Relaxed structures from a DFT study of ScZn (Pm-3m)

They can include metastable forms and reference structures, such as a clean host or a free molecule. Learned potentials proposed many of the starting structures, and made any amorphous part.

A crystal (ScZn), relaxed in rev-vdW-DF2:
2
Lattice="3.327 0 0 0 3.327 0 0 0 3.327" pbc="T T T"
Sc 0 0 0
Zn 1.663 1.663 1.663
